Relaxed structures: In0.875Ga0.125As/Al0.5625Ga0.4375As0.4375Sb0.5625 on InP(001)

Each layer is strained to the substrate's lattice, and an alloy is one quasirandom cell.

A superlattice of the two layers (Al14As34Ga13In21Sb14), relaxed in r2SCAN:
96
Lattice="8.3226 0 0 0 8.3226 0 0 0 36.4616" pbc="T T T"
In 0.008 0.011 0.693
In 0.033 4.155 0.659
Ga 4.137 4.165 0.817
In 4.166 8.309 0.877
As 2.14 4.149 2.246
As 6.189 4.162 2.181
As 2.033 0.012 2.348
As 6.303 8.321 2.33
In 6.253 2.119 3.836
In 6.257 6.202 3.831
In 2.077 2.105 3.902
In 2.071 6.218 3.853
As 4.194 2.083 5.439
As 4.172 6.238 5.393
As 8.317 6.225 5.426
As 8.296 2.093 5.463
In 4.191 4.183 6.99
In 8.297 4.179 7.023
In 4.19 8.3 6.99
In 8.293 8.301 7.021
As 2.098 0.002 8.546
As 2.092 4.16 8.521
As 6.234 4.258 8.62
As 6.221 8.22 8.645
In 2.11 2.099 10.101
In 6.222 2.093 10.094
In 2.103 6.224 10.097
Ga 6.223 6.221 10.097
As 8.223 6.234 11.524
As 0.001 2.082 11.62
As 4.262 6.144 11.606
As 4.171 2.18 11.707
Ga 4.197 4.186 13.128
In 8.292 4.184 13.149
In 4.184 8.297 13.113
In 8.301 8.295 13.13
As 2.191 4.192 14.562
As 6.134 4.169 14.654
As 2.09 8.299 14.653
As 6.232 8.319 14.705
In 2.122 2.105 16.157
In 6.2 2.082 16.248
In 2.116 6.222 16.212
In 6.204 6.245 16.26
As 0.031 2.082 17.742
As 0.018 6.24 17.769
As 4.125 2.066 17.855
As 4.138 6.261 17.875
Ga 0.064 0.007 19.122
Al 0.015 4.156 19.076
Al 4.148 4.159 19.174
Ga 4.069 0.006 19.258
As 2.013 8.321 20.645
Sb 6.282 0 20.696
Sb 2.039 4.167 20.723
Sb 6.286 4.166 20.705
Al 1.961 1.95 22.146
Al 1.974 6.377 22.168
Ga 6.355 2.08 22.266
Al 6.363 6.245 22.305
As 0.04 2.044 23.69
Sb 4.132 2.049 23.656
As 0.051 6.283 23.713
Sb 4.127 6.285 23.717
Al 0.101 4.154 25.025
Al 0.008 0.012 25.127
Al 4.026 4.137 25.226
Ga 4.169 0.04 25.296
As 2.036 0.026 26.566
As 6.295 0.025 26.575
As 2.002 4.13 26.595
Sb 6.282 4.146 26.598
Al 2.053 6.257 27.887
Ga 1.985 2.053 28.007
Ga 6.26 6.37 28.019
Ga 6.35 1.962 28.093
As 0.037 2.012 29.523
Sb 4.138 2.038 29.529
Sb 0.034 6.286 29.541
Sb 4.122 6.292 29.519
Al 0.005 4.036 30.906
Ga 0.097 0.087 31.082
Al 4.168 4.166 31.055
Ga 4.038 0.005 31.175
As 2.037 0.023 32.625
Sb 6.258 0.018 32.598
Sb 2.03 4.149 32.559
Sb 6.304 4.143 32.568
Al 1.999 2.005 34.092
Al 1.98 6.329 34.06
Ga 6.309 2.091 34.177
Al 6.36 6.231 34.164
As 0.02 2.065 35.534
As 0.039 6.264 35.549
Sb 4.141 2.137 35.644
Sb 4.142 6.178 35.603
